Relaxed structures: amorphous SiO2/HfO2 with an oxide layer of 75% Te and 25% Ti

Each slab has the added oxide between SiO2 below and HfO2 above. Learned potentials melted, quenched and relaxed it. DFT then relaxed only its middle, for up to 12 steps.

A slab (Hf24O112Si24Te6Ti2), relaxed in r2SCAN:
168
Lattice="10.5 0 0 0 10.5 0 0 0 30" pbc="T T F"
O 10.183 8.895 5.26
O 0.717 1.18 5.484
O 9.416 6.224 5.532
O 10.373 3.712 5.609
O 7.665 4.291 5.881
O 4.187 0.811 5.978
O 5.076 3.48 6.023
Si 9.2 7.764 6.026
Si 0.645 10.102 5.956
O 7.568 8.087 6.08
O 2.205 9.547 6.111
O 2.51 2.918 6.16
Si 9.216 4.729 6.185
Si 0.905 2.618 6.286
O 4.89 8.663 6.433
Si 3.995 2.358 6.552
Si 6.223 4.49 6.629
O 5.842 6.102 6.591
Si 3.746 9.859 6.652
Si 6.169 7.696 6.889
O 10.27 10.38 7.289
O 9.73 7.758 7.561
O 9.373 4.705 7.815
O 0.59 2.769 7.906
O 4.166 2.169 8.173
O 6.368 3.982 8.157
Si 9.988 9.17 8.303
O 3.679 10.112 8.272
O 6.127 0.39 8.454
O 6.428 7.874 8.513
Si 10.389 3.931 8.828
Si 4.596 0.791 8.935
O 0.977 9.071 8.923
O 8.571 9.499 8.98
Si 7.398 0.003 9.447
O 1.157 4.792 9.372
O 8.256 1.331 9.722
Si 6.223 4.371 9.694
O 7.114 5.67 9.809
Si 6.954 7.253 9.983
O 9.615 3.432 10.151
O 4.694 4.532 10.211
Si 0.981 9.673 10.441
O 0.838 0.834 10.518
O 4.339 1.082 10.495
Si 8.364 2.576 10.703
O 6.926 3.293 10.695
O 2.353 6.904 10.665
Si 1.426 5.584 10.754
O 5.546 7.458 10.811
O 8.299 7.568 10.813
O 6.743 9.97 10.841
O 10.19 9.015 11.143
O 10.417 6.027 11.213
O 2.339 9.38 11.227
Si 4.114 4.521 11.731
O 2.455 4.612 11.679
Si 9.815 7.504 11.791
Si 2.276 7.923 11.965
Si 4.291 1.459 12.065
Te 1.076 1.808 12.126
O 8.774 2.184 12.219
Si 5.089 7.329 12.346
O 4.464 3.047 12.355
Si 6.56 9.917 12.453
O 4.911 5.686 12.585
O 2.765 1.136 12.656
O 0.915 7.666 12.743
O 5.388 0.536 12.813
O 3.639 7.864 12.812
O 6.104 8.454 13.029
O 0.068 0.683 13.248
O 8.961 7.27 13.204
O 7.943 10.36 13.168
Si 8.928 1.116 13.48
Te 8.391 5.626 13.951
O 8.746 1.784 14.87
O 6.999 6.343 14.96
O 9.73 5.39 15.187
O 10.354 7.967 15.827
Te 6.031 9.518 16.046
O 5.088 7.871 16.154
Te 1.521 8.637 16.418
O 7.45 3.373 16.488
Ti 6.534 6.723 16.797
Ti 10.087 6.353 16.905
Te 9.127 2.395 16.988
O 7.351 8.545 16.99
O 5.309 5.274 17.146
O 1.094 10.286 17.148
O 4.9 10.476 17.156
Te 5.744 3.26 17.31
O 0.71 5.017 17.257
O 8.233 6.018 17.303
O 8.051 0.94 17.453
O 1.157 7.436 17.838
O 9.067 3.566 18.632
O 5.85 1.895 18.78
O 3.151 4.204 18.94
O 10.107 1.35 18.996
O 6.434 4.163 18.951
Hf 1.524 5.532 19.044
O 6.438 6.779 19.007
O 9.968 9.279 19.016
O 2.979 9.406 18.976
O 2.908 1.426 19.072
O 9.95 6.319 19.131
O 3.214 6.716 19.066
O 6.511 9.754 19.237
Hf 1.259 0.061 19.278
Hf 4.618 0.127 19.261
Hf 8.399 10.482 19.297
Hf 8.15 5.394 19.361
Hf 4.734 5.467 19.428
O 1.04 3.922 20.292
Hf 9.889 2.748 20.484
Hf 2.898 2.803 20.491
Hf 10.026 7.929 20.541
Hf 6.397 2.785 20.615
Hf 2.982 8.08 20.565
Hf 6.489 8.169 20.596
O 8.139 1.372 20.83
O 4.737 3.961 20.848
O 1.221 9.174 20.8
O 4.693 9.191 20.802
O 8.165 3.96 20.875
O 1.302 6.632 20.917
O 8.309 9.105 20.866
O 1.191 1.44 21.001
O 4.747 1.391 20.994
O 8.183 6.639 20.986
O 4.792 6.677 21.049
O 2.967 2.535 22.662
O 6.466 2.532 22.662
O 9.973 2.537 22.663
O 2.965 7.784 22.66
O 6.47 7.781 22.658
O 9.977 7.787 22.661
O 2.968 0.007 22.861
O 6.467 0.005 22.856
O 9.969 0.007 22.86
O 2.963 5.257 22.858
O 6.466 5.255 22.855
O 9.967 5.257 22.855
Hf 1.218 1.123 23.148
Hf 4.716 1.121 23.147
Hf 8.216 1.119 23.147
Hf 1.216 6.374 23.144
Hf 4.714 6.369 23.14
Hf 8.215 6.37 23.143
Hf 2.963 3.784 24.247
Hf 6.463 3.783 24.247
Hf 9.966 3.786 24.247
Hf 2.967 9.033 24.247
Hf 6.467 9.031 24.245
Hf 9.97 9.035 24.249
O 1.217 2.493 24.62
O 4.715 2.488 24.62
O 8.212 2.488 24.618
O 1.217 7.741 24.621
O 4.718 7.736 24.614
O 8.217 7.738 24.614
O 1.213 4.935 24.674
O 4.715 4.929 24.668
O 8.215 4.93 24.669
O 1.219 10.183 24.677
O 4.719 10.178 24.672
O 8.215 10.179 24.673

A slab (Hf24O112Si24Te6Ti2), relaxed in r2SCAN:
168
Lattice="10.5 0 0 0 10.5 0 0 0 30" pbc="T T F"
O 1.71 0.561 5.347
O 2.025 3.406 5.475
O 2.77 6.049 5.737
O 9.518 6.581 5.727
O 8.828 3.955 5.786
O 10.242 9.147 5.821
O 4.935 7.755 5.85
O 2.35 8.626 5.855
Si 1.447 2 6.068
O 10.325 1.927 6.191
Si 1.227 9.735 6.191
O 7.623 1.511 6.296
Si 3.375 7.465 6.306
O 7.717 8.217 6.402
Si 2.111 4.739 6.451
Si 9.323 7.994 6.509
Si 8.882 2.516 6.563
Si 9.522 5.212 6.57
Si 6.15 8.318 6.822
O 0.576 4.932 6.949
O 5.924 9.937 6.914
Si 6.875 0.625 7.462
O 2.175 1.933 7.526
O 3.033 4.495 7.746
O 1.116 10.161 7.78
O 8.635 5.38 7.937
O 3.365 7.484 7.931
O 9.944 7.774 8.016
O 8.842 2.826 8.161
O 5.944 7.46 8.202
O 8.086 10.448 8.307
O 5.98 1.523 8.454
Si 1.67 0.915 8.678
Si 8.258 4.146 8.913
Si 4.543 7.228 9.02
O 6.67 3.954 9.136
Si 3.377 4.418 9.311
O 2.951 0.348 9.486
Si 5.801 2.672 9.587
O 4.274 3.113 9.58
Si 9.911 7.867 9.642
O 4.231 5.764 9.668
O 0.8 1.774 9.762
Si 8.182 10.207 9.909
O 9.511 9.352 10.116
O 2.071 4.118 10.239
O 8.696 6.936 10.203
O 4.48 8.289 10.207
O 8.987 4.392 10.336
O 0.835 7.631 10.429
O 6.785 9.523 10.371
O 8.377 0.985 10.853
Si 1.443 2.769 10.925
Si 3.006 0.362 11.101
O 6.179 2.254 11.106
Si 5.427 9.185 11.145
Si 8.631 5.691 11.243
O 2.598 1.839 11.647
O 1.904 9.815 11.643
O 4.502 10.459 11.553
Si 1.425 8.275 11.828
O 7.202 5.388 11.939
Si 7.386 1.609 11.982
O 0.43 3.26 12.068
O 9.688 6.123 12.393
O 2.755 7.49 12.386
O 5.744 8.371 12.512
O 8.309 2.742 12.674
O 0.335 8.362 13.02
O 6.821 0.537 13.065
Si 6.733 5.349 13.501
O 5.195 5.912 13.48
Ti 4.196 7.486 13.509
Te 9.942 2.721 13.687
O 8.366 8.75 13.86
Te 9.516 7.201 13.975
O 6.622 3.918 14.249
Hf 6.545 9.475 14.242
O 7.725 6.333 14.303
O 9.811 4.331 14.438
O 4.582 8.826 14.637
Te 3.468 4.638 14.899
O 3.279 6.581 15.072
Te 1.822 10.159 15.307
O 8.173 2.03 15.504
Si 6.953 3.114 15.648
O 0.16 0.464 15.708
O 1.943 4.204 15.842
O 3.165 0.785 15.979
O 5.505 2.383 16.037
O 6.584 10.376 16.084
O 4.663 4.925 16.304
O 6.32 7.411 16.347
Hf 8.785 0.317 16.547
O 8.77 8.763 16.693
O 1.765 9.017 16.776
O 7.144 4.118 16.893
Hf 4.423 6.996 16.996
Hf 4.954 0.746 17.104
Te 8.047 7.069 17.058
O 4.33 8.993 17.485
Hf 1.624 4.101 17.876
Hf 5.452 3.863 18.05
O 3.51 3.093 18.076
O 2.886 6.072 18.091
O 9.08 0.823 18.305
O 0.854 2.379 18.32
O 0.107 5.341 18.404
Ti 2.74 9.489 18.387
O 5.994 1.83 18.535
O 5.341 5.958 18.541
O 3.456 0.59 18.743
O 7.586 7.386 18.827
O 1.014 9.393 19.364
O 6.941 4.14 19.674
Hf 10.25 1.617 19.811
O 3.263 8.329 19.837
Hf 3.474 5.753 20
Hf 3.276 2.306 20.135
O 9.572 3.406 20.125
O 4.484 3.996 20.133
O 1.946 4.25 20.064
Hf 6.832 6.073 20.168
Hf 10.387 5.12 20.305
Hf 6.804 2.246 20.444
O 1.576 1.348 20.841
O 1.551 6.676 20.846
O 8.409 1.185 20.873
O 5.012 1.445 20.939
O 8.705 6.107 20.915
O 5.078 6.504 21.002
Te 1.749 8.672 20.972
O 3.315 2.562 22.573
O 6.815 2.57 22.579
O 10.309 2.566 22.568
O 3.324 7.811 22.569
O 6.83 7.818 22.573
O 10.314 7.812 22.564
O 3.322 0.036 22.761
O 6.82 0.039 22.768
O 10.317 0.039 22.758
O 3.32 5.284 22.769
O 6.819 5.29 22.776
O 10.319 5.284 22.765
Hf 1.568 1.151 23.047
Hf 5.07 1.154 23.059
Hf 8.568 1.158 23.053
Hf 1.569 6.397 23.051
Hf 5.07 6.402 23.058
Hf 8.572 6.405 23.055
Hf 10.32 9.066 24.147
Hf 3.316 3.813 24.161
Hf 6.817 3.82 24.165
Hf 10.316 3.814 24.157
Hf 3.321 9.065 24.151
Hf 6.825 9.067 24.157
O 1.56 2.517 24.522
O 5.063 2.52 24.535
O 8.568 2.524 24.531
O 1.57 7.769 24.517
O 5.075 7.77 24.528
O 8.58 7.774 24.53
O 1.567 4.96 24.585
O 5.064 4.963 24.589
O 8.569 4.968 24.586
O 1.571 10.211 24.572
O 5.07 10.211 24.581
O 8.573 10.217 24.579

A slab (Hf24O112Si24Te6Ti2), relaxed in r2SCAN:
168
Lattice="10.5 0 0 0 10.5 0 0 0 30" pbc="T T F"
O 8.546 9.016 5.219
O 9.991 1.163 5.416
O 8.214 6.169 5.449
O 1.482 3.083 5.844
O 9.409 3.753 5.862
O 6.736 4.058 6.045
Si 7.879 7.685 5.982
Si 9.007 10.452 5.971
O 2.165 5.665 6.128
O 6.249 7.796 6.138
O 7.59 0.715 6.187
Si 10.462 2.546 6.205
Si 8.198 4.75 6.292
O 3.49 7.952 6.431
O 4.088 3.887 6.465
Si 2.477 4.132 6.612
O 5.176 10.099 6.654
Si 4.969 8.501 6.876
Si 2.273 7.023 7.026
Si 5.566 3.624 7.093
O 0.841 7.789 7.075
Si 6.334 0.602 7.206
O 9.816 9.944 7.296
O 5.664 2.043 7.406
O 8.616 7.689 7.42
O 10.492 2.224 7.788
Si 10.016 8.405 7.797
O 8.33 4.993 7.908
O 2.137 4.033 8.197
O 5.89 4.426 8.492
O 4.992 8.235 8.465
O 6.987 0.029 8.571
O 2.608 6.528 8.551
Si 7.31 4.896 9.172
Si 2.401 5.119 9.335
Si 10.323 1.613 9.35
O 10.312 8.076 9.371
O 2.678 9.283 9.595
O 9.179 0.495 9.657
O 1.233 0.94 9.817
O 7.24 6.459 9.774
Si 4.195 8.716 9.771
Si 7.632 0.153 9.997
O 1.02 4.948 10.147
O 3.663 4.806 10.301
O 7.828 4.074 10.413
O 9.914 2.663 10.529
O 7.539 9.162 10.608
O 4.966 9.918 10.566
O 6.856 1.403 10.699
Si 1.859 10.215 10.68
O 4.214 7.45 10.765
Si 7.582 7.563 10.934
Si 0.027 7.894 10.993
O 0.7 9.322 11.406
Si 8.883 3.472 11.488
O 9.077 7.423 11.54
Si 0.901 5.131 11.748
O 0.954 6.777 11.789
O 2.906 0.201 11.852
Si 3.87 4.582 11.9
Si 6.242 2.205 11.997
O 5.066 3.407 11.977
O 6.531 7.283 12.137
Si 4.477 10.264 12.097
O 9.95 4.497 12.223
Si 4.919 7.378 12.222
O 2.272 4.46 12.411
O 7.724 2.824 12.525
O 5.408 0.96 12.711
O 4.398 5.909 12.74
O 4.575 8.836 12.915
O 2.873 8.08 15.233
O 3.053 3.802 15.537
O 9.114 4.215 15.511
Te 7.61 5.354 15.525
Te 2.724 6.098 15.497
Te 1.294 9.127 15.832
O 4.557 6.267 16.026
O 8.308 7.003 16.048
O 0.636 7.37 16.038
O 4.679 1.403 16.172
Te 4.053 3.061 16.901
O 9.982 1.659 16.954
O 9.988 9.364 17.098
Te 8.575 0.442 17.247
O 7.348 4.776 17.275
O 5.011 8.863 17.256
O 2.539 6.053 17.417
O 2.279 9.5 17.379
Hf 9.246 3.544 17.502
O 7.582 2.156 17.575
Hf 9.654 7.346 17.568
Hf 4.141 0.088 17.655
O 2.748 1.887 17.692
Ti 4.269 7.31 17.694
O 10.264 5.404 17.761
O 5.547 0.687 18.977
O 0.424 3.4 18.993
O 5.331 6.604 18.955
Hf 1.388 5.322 19.08
O 8.498 0.415 19.181
O 8.528 7.389 19.204
O 0.652 7.465 19.18
O 3.193 7.773 19.233
O 8.405 3.665 19.432
O 2.892 3.874 19.401
O 0.706 0.142 19.464
O 3.14 0.102 19.496
O 5.831 3.801 19.477
Hf 1.81 1.911 19.655
Hf 6.978 2.029 19.683
Te 6.911 5.471 19.708
Ti 1.754 9.055 19.824
O 0.296 5.427 20.772
Hf 4.588 0.185 20.944
Hf 9.681 0.152 20.924
Hf 4.277 3.846 20.923
Hf 4.374 7.337 20.891
Hf 9.634 7.348 20.878
O 5.514 8.963 20.912
Hf 9.737 3.678 20.951
O 0.345 2.002 21.141
O 5.58 1.976 21.178
O 5.658 5.608 21.2
O 0.439 8.942 21.176
O 8.289 1.926 21.322
O 3.037 2.071 21.288
O 8.319 5.516 21.344
O 3.11 5.58 21.326
O 2.965 8.985 21.381
O 8.467 9.036 21.4
O 4.195 0.263 23.012
O 9.447 0.265 23.02
O 4.194 3.767 23.013
O 9.444 3.768 23.02
O 4.196 7.266 23.012
O 9.447 7.264 23.019
O 1.667 0.27 23.211
O 6.919 0.272 23.211
O 1.666 3.77 23.209
O 6.918 3.771 23.212
O 1.668 7.269 23.21
O 6.92 7.271 23.213
Hf 2.781 2.021 23.496
Hf 8.034 2.021 23.503
Hf 2.783 5.52 23.497
Hf 8.034 5.521 23.505
Hf 2.784 9.02 23.497
Hf 8.035 9.021 23.504
Hf 0.199 0.27 24.604
Hf 5.446 0.269 24.597
Hf 0.199 3.769 24.603
Hf 5.447 3.77 24.598
Hf 0.199 7.269 24.602
Hf 5.447 7.27 24.598
O 1.345 2.021 25.024
O 4.152 2.018 24.967
O 6.593 2.02 25.025
O 9.403 2.021 24.976
O 1.347 5.519 25.023
O 4.154 5.521 24.968
O 6.593 5.52 25.026
O 9.404 5.521 24.979
O 1.345 9.021 25.023
O 4.153 9.018 24.97
O 6.593 9.022 25.024
O 9.405 9.017 24.977

A slab (Hf24O112Si24Te6Ti2), relaxed in r2SCAN:
168
Lattice="10.5 0 0 0 10.5 0 0 0 30" pbc="T T F"
O 1.194 2.421 5.233
O 9.444 0.815 5.593
O 1.853 4.984 5.616
O 3.773 2.955 5.659
O 1.628 7.661 5.711
O 3.962 6.274 5.937
O 5.391 8.342 5.867
O 7.312 9.922 5.892
O 5.031 0.62 6.007
Si 2.246 3.444 5.951
O 1.341 10.381 6.012
Si 0.433 1.247 6.055
O 9.752 8.802 6.182
Si 2.404 6.354 6.306
O 6.418 5.698 6.438
Si 0.856 8.887 6.449
Si 8.786 10.09 6.445
Si 5.823 9.786 6.481
Si 4.861 2.137 6.566
O 6.269 3.005 6.577
Si 5.295 6.881 6.581
Si 6.443 4.4 7.43
O 2.088 3.343 7.55
O 0.125 1.775 7.559
O 2.34 6.485 7.935
O 1.108 8.76 8.047
O 4.353 1.982 8.117
O 5.719 9.681 8.11
O 8.699 10.322 8.06
O 5.27 7.155 8.183
O 5.158 4.375 8.426
Si 0.986 2.712 8.539
O 7.704 4.504 8.461
Si 1.553 7.498 8.949
Si 5.941 8.342 9.038
Si 4.521 3.129 9.227
O 0.121 3.906 9.186
O 7.539 8.355 9.347
O 0.329 6.613 9.527
Si 8.259 9.825 9.533
O 1.499 1.729 9.698
O 3.195 3.768 9.874
O 7.175 0.401 10.073
Si 7.782 4.427 10.117
Si 0.132 5.162 10.198
O 2.398 8.081 10.175
O 5.383 2.418 10.398
O 7.927 2.87 10.547
O 5.195 8.424 10.464
O 9.437 9.681 10.626
O 9.096 5.178 10.738
O 6.451 5.059 10.812
Si 6.798 1.754 10.85
Si 1.702 1.345 11.24
O 2.677 0.048 11.269
O 1.342 4.936 11.301
Si 2.748 4.082 11.39
Si 2.34 8.971 11.526
O 0.322 0.95 11.975
O 2.372 2.618 12.029
O 4.003 4.812 12.087
Si 5.084 8.248 12.072
Si 10.11 9.971 12.095
Si 5.6 5.225 12.208
O 0.871 8.9 12.212
O 6.702 1.412 12.41
O 5.619 6.81 12.537
O 3.51 8.4 12.48
O 5.913 9.406 12.817
O 9.133 9.857 13.337
O 6.313 4.352 13.353
Si 6.061 0.378 13.459
O 4.613 0.948 13.919
Te 9.755 5.481 13.967
O 8.164 6.262 14.619
Te 2.929 1.493 14.672
O 9.127 3.863 14.654
O 7.014 0.324 14.762
O 3.348 3.335 14.755
Ti 7.071 4.727 15.025
O 3.197 6.608 15.097
O 9.854 1.213 15.285
O 0.416 6.09 15.274
Te 8.716 10.214 15.391
O 5.709 5.534 15.742
Te 2.607 8.174 15.917
Hf 3.826 4.855 15.958
O 7.28 3.324 16.293
O 3.231 0.976 16.375
Hf 9.153 2.581 16.694
O 8.113 0.675 17.032
O 0.04 3.969 17.009
Ti 0.418 5.685 17.197
O 1.294 7.587 17.164
Te 5.598 2.061 17.333
O 2.427 5.039 17.321
O 4.651 3.684 17.411
O 3.743 8.196 17.369
O 9.236 6.275 17.702
O 9.557 2.064 18.617
Te 7.982 7.386 18.661
O 4.466 1.502 18.772
O 6.778 2.319 18.832
O 6.715 5.996 18.979
O 1.438 9.676 19.017
O 6.56 9.742 18.988
O 1.047 5.928 19.09
Hf 2.426 7.775 19.09
O 9.245 9.378 19.107
Hf 8.109 0.548 19.228
O 1.826 2.467 19.232
Hf 2.611 4.381 19.319
Hf 2.824 0.61 19.614
O 3.67 6.29 19.71
O 3.72 9.138 19.844
O 4.267 3.946 20.293
O 8.929 7.115 20.291
Hf 0.067 2.465 20.442
O 9.454 4.096 20.533
Hf 5.519 2.393 20.618
Hf 5.515 5.771 20.56
Hf 0.112 9.566 20.562
Hf 5.489 9.557 20.618
Hf 10.364 5.775 20.732
O 9.435 0.784 20.805
O 1.232 7.77 20.944
O 6.799 0.742 21.046
O 1.418 0.678 21.1
O 4.186 0.827 21.078
O 1.476 4.294 21.055
O 6.23 7.693 21.062
O 6.591 4.142 21.15
O 0.227 2.459 22.736
O 5.476 2.458 22.738
O 0.225 5.961 22.735
O 5.475 5.961 22.736
O 0.226 9.461 22.734
O 5.475 9.458 22.735
O 2.754 2.452 22.932
O 8.004 2.453 22.933
O 2.754 5.951 22.931
O 8.004 5.951 22.934
O 2.754 9.452 22.932
O 8.004 9.452 22.931
Hf 1.64 0.702 23.221
Hf 6.891 0.701 23.22
Hf 1.641 4.202 23.22
Hf 6.891 4.204 23.221
Hf 1.642 7.702 23.218
Hf 6.891 7.702 23.22
Hf 4.227 2.451 24.322
Hf 9.478 2.453 24.322
Hf 4.226 5.951 24.321
Hf 9.477 5.952 24.32
Hf 4.227 9.45 24.32
Hf 9.477 9.452 24.32
O 0.273 0.707 24.694
O 3.082 0.701 24.746
O 5.522 0.704 24.692
O 8.332 0.702 24.744
O 0.273 4.207 24.69
O 3.081 4.201 24.746
O 5.522 4.206 24.693
O 8.332 4.202 24.749
O 0.273 7.707 24.691
O 3.081 7.701 24.744
O 5.522 7.707 24.693
O 8.332 7.702 24.745

A slab (Hf24O112Si24Te6Ti2), relaxed in r2SCAN:
168
Lattice="10.5 0 0 0 10.5 0 0 0 30" pbc="T T F"
O 4.05 3.231 5.332
O 6.595 4.036 5.405
O 1.349 4.02 5.585
O 7.47 6.649 5.595
O 6.12 1.372 5.742
O 3.249 5.728 5.815
O 5.039 7.69 5.75
Si 5.555 2.891 5.917
O 9.084 4.483 6.003
O 6.96 9.418 5.952
Si 2.902 4.169 6.065
Si 7.578 5.099 6.169
Si 6.583 7.89 6.231
O 8.576 0.774 6.423
Si 0.034 3.964 6.569
Si 3.808 7.034 6.579
Si 7.029 0.372 6.678
O 2.605 8.134 6.689
O 0.534 10.145 6.921
O 0.008 2.388 6.957
Si 9.966 0.881 7.233
O 5.448 2.96 7.523
Si 1.488 8.949 7.575
O 2.979 3.756 7.656
O 6.995 5.216 7.704
O 0.316 5.029 7.76
O 6.71 7.757 7.856
O 4.504 6.445 7.953
O 0.514 7.755 8.13
O 6.599 0.377 8.302
Si 6.077 6.374 8.423
Si 4.164 3.02 8.48
O 2.411 9.719 8.66
O 9.461 0.794 8.763
Si 0.559 6.25 8.771
O 3.743 1.508 8.888
O 1.279 1.704 9.327
Si 2.514 0.644 9.472
O 4.61 3.852 9.802
O 1.859 6.09 9.765
O 9.783 6.107 9.802
Si 6.442 0.352 9.901
Si 10.277 1.595 9.884
O 6.261 6.316 10.008
O 9.45 2.956 10.145
O 6.009 1.78 10.438
O 5.25 9.885 10.457
O 7.767 10.403 10.744
Si 5.562 3.222 10.97
O 7.045 3.918 11.044
O 1.876 8.357 10.991
O 2.526 0.36 11.069
O 10.247 0.683 11.212
Si 1.941 6.761 11.269
Si 8.507 3.339 11.429
Si 9.618 6.022 11.413
Si 6.71 6.643 11.516
O 8.288 6.916 11.722
Si 8.772 0.478 11.88
O 5.842 7.94 11.973
Si 5.204 9.419 12.011
Si 2.259 9.554 11.989
O 9.306 4.571 12.088
O 0.535 6.451 12.068
O 3.217 6.41 12.182
O 8.343 1.992 12.334
O 4.682 3.172 12.316
O 6.085 5.659 12.647
O 3.72 9.259 12.623
O 9.047 9.899 13.037
O 6.043 10.293 13.094
O 1.201 9.572 13.209
Ti 4.665 6.512 13.43
Ti 3.911 3.411 13.971
Si 10.316 9.632 14.049
O 2.051 3.193 14.272
O 4.168 5.14 14.525
O 5.261 7.826 14.557
Te 6.663 9.38 14.741
O 9.866 8.37 14.941
O 0.037 0.432 15.018
O 4.717 2.297 15.04
O 7.771 0.712 15.087
O 9.729 2.882 15.415
Te 0.949 3.764 15.721
O 5.3 10.147 15.819
Te 9.215 1.15 16.184
Te 4.826 1.253 16.789
O 1.626 2.571 16.94
Te 3.221 7.381 16.864
Te 9.276 7.933 16.882
O 7.63 8.932 16.875
O 1.779 6.188 16.991
O 6.396 2.206 17.128
O 2.466 9.045 17.163
O 10.178 9.426 17.494
O 5.374 0.211 18.517
O 3.434 7.059 18.723
O 0.268 0.939 18.762
O 0.4 4.239 18.811
O 8.496 7.548 18.841
O 2.784 0.783 18.898
O 2.945 4.147 18.938
O 8.186 4.247 18.877
O 5.7 4.345 18.898
O 5.911 7.644 18.9
Hf 1.378 9.699 18.87
O 7.982 0.759 18.956
Hf 6.927 2.622 19.089
O 0.799 7.687 19.089
Hf 6.935 9.421 19.12
Hf 1.599 2.518 19.164
Hf 1.648 5.826 19.221
Hf 6.89 5.922 19.367
Hf 4.187 0.581 20.339
O 5.384 2.302 20.338
Hf 9.47 0.788 20.379
Hf 4.283 4.164 20.404
Hf 9.559 4.209 20.411
Hf 4.401 7.699 20.444
Hf 9.747 7.733 20.473
O 2.917 9.313 20.623
O 5.496 9.458 20.642
O 0.155 9.601 20.555
O 0.176 2.495 20.681
O 0.193 5.902 20.715
O 8.13 2.509 20.842
O 5.463 5.948 20.794
O 8.158 9.371 20.782
O 2.908 2.43 20.866
O 2.91 5.931 20.872
O 8.175 5.951 20.894
O 4.044 0.684 22.523
O 9.292 0.685 22.517
O 4.041 4.181 22.524
O 9.29 4.182 22.519
O 4.039 7.679 22.518
O 9.288 7.68 22.512
O 1.514 0.684 22.717
O 6.761 0.68 22.714
O 1.511 4.182 22.718
O 6.76 4.179 22.716
O 1.507 7.682 22.707
O 6.758 7.681 22.706
Hf 2.627 2.433 23.008
Hf 7.876 2.431 23.001
Hf 2.624 5.933 23.002
Hf 7.874 5.931 22.995
Hf 2.625 9.431 22.999
Hf 7.874 9.43 22.994
Hf 0.038 0.68 24.105
Hf 5.289 0.678 24.108
Hf 0.036 4.181 24.107
Hf 5.288 4.18 24.109
Hf 0.036 7.681 24.099
Hf 5.288 7.679 24.102
O 1.181 2.432 24.531
O 3.99 2.434 24.488
O 6.433 2.428 24.528
O 9.239 2.433 24.479
O 1.18 5.934 24.525
O 3.989 5.934 24.479
O 6.433 5.932 24.523
O 9.237 5.936 24.475
O 1.182 9.428 24.524
O 3.991 9.429 24.474
O 6.434 9.427 24.524
O 9.24 9.432 24.469
